Relaxed point defects in Sr12Al14O33 (P1)

Each is one defect in a periodic cell, named by the atoms that it adds and removes. Nearby atoms may have rearranged, and its site needn't be the most stable one. Unless it was free, the lattice is the bulk crystal's, which may come from another functional.

Al in place of one O atom (Al15O32Sr12, charge +4, atomic moments summing to 0.4 μB), loosely relaxed in r2SCAN:
59
Lattice="10.6611 -0.0173 0.003 3.5379 5.0146 8.7303 -3.5306 -5.0643 8.7589" pbc="T T T"
O 7.42 -0.587 1.137
Al 2.836 -0.297 2.205
Al 8.073 0.189 2.535
O 1.704 -1.468 2.918
O 4.333 -0.578 3.123
O 9.598 -0.574 3.057
Al 0.063 -1.874 3.359
Sr 10.809 1.726 3.364
O 7.052 0.146 3.969
Al 5.365 -0.011 4.426
O 4.966 1.645 4.883
O -0.151 -2.366 5.024
O 9.408 1.821 5.45
O 5.115 -1.148 5.749
Sr 8.806 -0.565 5.66
Al 2.207 2.215 6.219
Al 4.652 2.695 6.214
O 7.607 -2.563 6.556
Al 0.586 -2.502 6.637
O 2.305 -2.549 6.644
Al 5.882 -2.493 6.602
O 11.578 3.402 6.59
O 6.043 3.601 6.597
Al 9.904 2.615 6.884
O -0.161 -3.968 7.312
O 3.522 1.944 7.408
O -0.156 -1.163 7.526
O 8.827 3.881 7.473
Sr 3.392 -0.651 7.608
Sr 3.426 -4.29 7.907
O 5.133 -2.453 8.211
O 10.337 1.65 8.296
Sr 8.778 -2.69 8.759
Al 0.037 0.014 8.808
Sr 12.486 2.731 9.285
O 6.733 3.994 9.341
O 1.689 0.133 9.405
Sr 5.489 1.785 9.781
Al 5.358 -1.924 9.872
O 4.332 -0.497 9.988
Sr 8.963 3.008 10.038
O 9.618 -0.549 10.075
O 7.031 -1.559 10.205
Al 2.845 0.088 10.751
O -1.276 -3.74 10.901
Al 8.082 -0.339 10.928
O 4.926 -3.164 11.044
O 7.476 1.279 10.984
O 3.231 1.804 11.006
Sr 0.195 -2.002 11.753
O 2.275 -0.714 12.168
O 8.407 -1.026 12.53
Sr 3.799 -2.371 13.178
Sr 6.932 2.386 13.158
Al 8.829 -0.529 14.109
Sr 1.762 0.757 14.068
O -0.274 -1.407 14.292
O 8.631 1.077 14.622
Al 3.625 -0.638 16.454

Al in place of one O atom (Al15O32Sr12, charge -2, atomic moments summing to 0.3 μB), relaxed in r2SCAN:
59
Lattice="10.6611 -0.0173 0.003 3.5379 5.0146 8.7303 -3.5306 -5.0643 8.7589" pbc="T T T"
O 7.391 -0.532 1.029
Al 2.848 -0.301 2.175
Al 8.057 0.158 2.469
O 1.676 -1.418 2.879
O 4.4 -0.607 2.946
O 9.585 -0.543 3.031
Sr 10.786 1.733 3.413
O 7.001 0.159 3.885
Al 5.297 0.071 4.321
Sr 3.674 -2.612 4.504
O 4.909 1.75 4.708
O -0.276 -2.364 4.927
O 9.414 1.655 5.476
O 4.897 -0.938 5.631
Sr 8.562 -0.65 5.698
Al 4.535 2.677 6.171
Al 0.559 -2.499 6.495
O 2.279 -2.453 6.523
O 6.033 3.584 6.483
O 7.599 -2.616 6.629
O 11.409 3.498 6.566
Al 9.97 2.52 6.859
O -0.033 -4.016 7.239
Al 6.157 -3.372 7.241
O -0.21 -1.213 7.431
Sr 3.549 -0.582 7.489
O 8.784 3.723 7.477
O 3.943 1.875 7.584
Al 7.142 4.347 7.598
Sr 3.266 -4.371 7.705
O 6.768 -4.614 8.325
O 4.96 -2.474 8.264
O 10.458 1.582 8.277
Al 0.065 -0.071 8.75
Sr 12.846 3.277 8.691
Sr -1.877 -2.929 8.773
O 1.733 -0.217 9.332
O 6.696 4.061 9.275
Sr 5.452 1.914 9.497
Al 5.366 -2.002 9.896
O 9.588 -0.647 9.978
Sr 9.125 2.932 9.952
O 7.081 -1.773 10.169
O 4.488 -0.443 10.219
Al 2.806 0.169 10.67
O 3.118 1.921 10.727
Al 8.035 -0.383 10.883
O -1.201 -3.731 11.004
O 4.872 -3.186 11.075
Sr 0.178 -1.842 11.779
Al 5.536 0.037 12.041
Al 3.553 3.111 11.977
O 2.301 -0.634 12.108
O 8.53 -1.127 12.487
Sr 3.789 -2.394 13.237
Sr 1.653 0.69 14.055
Al 8.876 -0.722 14.157
O -0.095 -1.176 14.263
O 8.636 0.933 14.705

Al in place of one Sr atom (Al15O33Sr11, charge +1), loosely relaxed in r2SCAN:
59
Lattice="10.6611 -0.0173 0.003 3.5379 5.0146 8.7303 -3.5306 -5.0643 8.7589" pbc="T T T"
Al 2.734 -0.298 1.956
Al 8.101 0.08 2.545
O 4.304 -0.137 2.721
O 1.697 -1.328 2.98
O 9.608 -0.527 3.271
Sr 10.753 1.749 3.27
Al 0.047 -1.875 3.375
O 6.976 0.05 3.907
Al 5.227 0.082 4.228
O 4.997 1.753 4.704
O -0.233 -2.52 5.019
O 9.319 1.897 5.345
O 4.678 -1.007 5.431
Sr 8.733 -0.52 5.797
Al 4.626 2.633 6.185
O 11.389 3.59 6.625
O 2.17 -2.785 6.676
Al 0.453 -2.569 6.678
Al 9.866 2.687 6.787
O 7.918 -2.54 7.173
Al 6.331 -3.34 7.351
O -0.056 -1.078 7.414
O 8.753 3.944 7.439
O -0.466 -3.974 7.52
Sr 3.45 -0.644 7.462
O 4.17 1.779 7.619
Al 7.058 4.34 7.605
Sr 3.454 -4.409 7.917
O 10.079 1.612 8.161
O 7.156 -4.624 8.324
O 5.081 -2.511 8.262
Al -2.03 -3.616 8.5
Al 10.664 0.052 8.739
Sr 2.189 2.942 8.677
O 1.688 0.328 9.201
O 6.621 3.802 9.211
Sr 5.492 1.637 9.738
Al 5.302 -1.936 9.904
O 11.1 4.272 9.854
O 4.213 -0.563 10.021
Sr 9.01 2.983 9.982
O 9.704 -0.442 10.124
O -1.486 -3.779 10.219
O 6.924 -1.457 10.312
Al 2.733 0.224 10.614
Al 8.145 -0.35 10.944
O 3.244 1.91 10.891
O 4.903 -3.247 11.02
O 7.56 1.291 11.051
Sr 0.141 -2.053 11.696
O 2.108 -0.598 12.005
O 8.487 -1.101 12.543
Sr 3.702 -2.329 13.018
Sr 7.029 2.242 13.273
Sr 1.515 0.64 14.008
Al 8.94 -0.743 14.209
O -0.087 -1.311 14.272
O 8.991 0.959 14.704
O 2.562 -1.413 15.092
